Relaxed structures from a DFT study of Lu vacancy in Al2Lu (Fd-3m)

They can include metastable forms and reference structures, such as a clean host or a free molecule. Learned potentials proposed many of the starting structures, and made any amorphous part.

A periodic cell (Al64Lu31), relaxed in r2SCAN:
95
Lattice="7.7037 7.7037 7.7037 -7.7037 7.7037 7.7037 7.7037 -7.7037 7.7037" pbc="T T T"
Al 0.991 -0.991 2.93
Al -0.991 0.991 2.93
Al 0.963 0.962 4.805
Al 2.875 2.875 4.793
Lu 1.937 -1.937 5.793
Lu -1.937 1.937 5.793
Lu 1.909 5.767 5.765
Al 4.814 -0.97 6.741
Al 2.89 0.962 6.732
Al 0.962 2.89 6.732
Al -0.97 4.813 6.74
Lu 3.865 -3.865 7.704
Lu 0 0 7.702
Lu -3.865 3.865 7.704
Lu 3.865 3.865 7.7
Al 6.713 -4.772 8.693
Al 2.89 -0.962 8.672
Al 4.814 0.97 8.664
Al -0.962 2.89 8.672
Al 6.741 2.897 8.664
Al 0.97 4.813 8.664
Al -4.772 6.712 8.693
Al 2.897 6.741 8.664
Lu 5.88 5.88 9.525
Lu -5.88 9.527 9.526
Lu 5.767 -1.909 9.639
Lu 1.937 1.937 9.611
Lu -1.909 5.767 9.639
Al 4.793 -4.793 10.613
Al 2.875 -2.875 10.612
Al 0.962 -0.962 10.599
Al 8.665 -0.97 10.592
Al -0.962 0.962 10.599
Al 6.742 0.97 10.592
Al -2.875 2.875 10.611
Al 4.829 2.909 10.577
Al -4.793 4.793 10.613
Al 2.909 4.829 10.577
Al 0.97 6.742 10.592
Al -0.97 8.665 10.592
Lu 7.702 -3.865 11.54
Lu 7.705 3.866 11.54
Lu -3.865 7.702 11.541
Lu 3.866 7.705 11.54
Lu 3.839 0.002 11.567
Lu 11.569 -0.002 11.567
Lu 0.002 3.838 11.567
Al 4.795 -2.875 12.531
Al 6.734 -0.962 12.515
Al 0.991 0.991 12.474
Al 8.674 0.962 12.515
Al 2.911 2.911 12.495
Al 10.613 2.875 12.531
Al -2.875 4.794 12.531
Al 4.829 4.829 12.496
Al -0.961 6.733 12.515
Al 6.742 6.741 12.508
Al 0.962 8.674 12.515
Al 2.875 10.613 12.531
Lu 5.795 1.937 13.469
Lu 1.937 5.795 13.469
Lu -1.937 9.612 13.469
Lu 1.824 -1.824 13.582
Lu -1.823 1.824 13.582
Al 4.807 -0.962 14.443
Al 12.476 -0.991 14.414
Al 2.932 0.991 14.415
Al 10.601 0.962 14.443
Al 0.991 2.931 14.415
Al 8.674 2.89 14.444
Al -0.962 4.806 14.443
Al 6.742 4.813 14.435
Al 4.814 6.742 14.435
Al 2.89 8.674 14.444
Al 0.963 10.601 14.443
Al -0.991 12.476 14.414
Lu 7.704 0 15.406
Lu 3.838 3.839 15.404
Lu 0 7.704 15.406
Al 4.807 0.962 16.368
Al 12.476 0.991 16.397
Al 6.733 2.89 16.367
Al 0.963 4.806 16.368
Al 8.665 4.813 16.376
Al 2.891 6.733 16.367
Al 4.814 8.665 16.376
Al 0.991 12.476 16.397
Lu 9.612 1.937 17.343
Lu 5.767 5.767 17.314
Lu 1.937 9.613 17.342
Al 4.794 2.875 18.28
Al 2.875 4.795 18.281
Lu 7.702 3.865 19.271
Al 4.793 4.793 20.199
Al 6.712 6.713 20.178
